Relaxed crystal structures

TiSiO4 (I41/amd), relaxed in HSE06:
{"group": "I4_1/amd", "origin": 2, "cell": {"a": 6.258, "c": 5.881}, "sites": [["Ti", "4a", 0, 0.75, 0.125], ["Si", "4b", 0, 0.25, 0.375], ["O", "16h", 0, 0.0587, 0.1904]]}
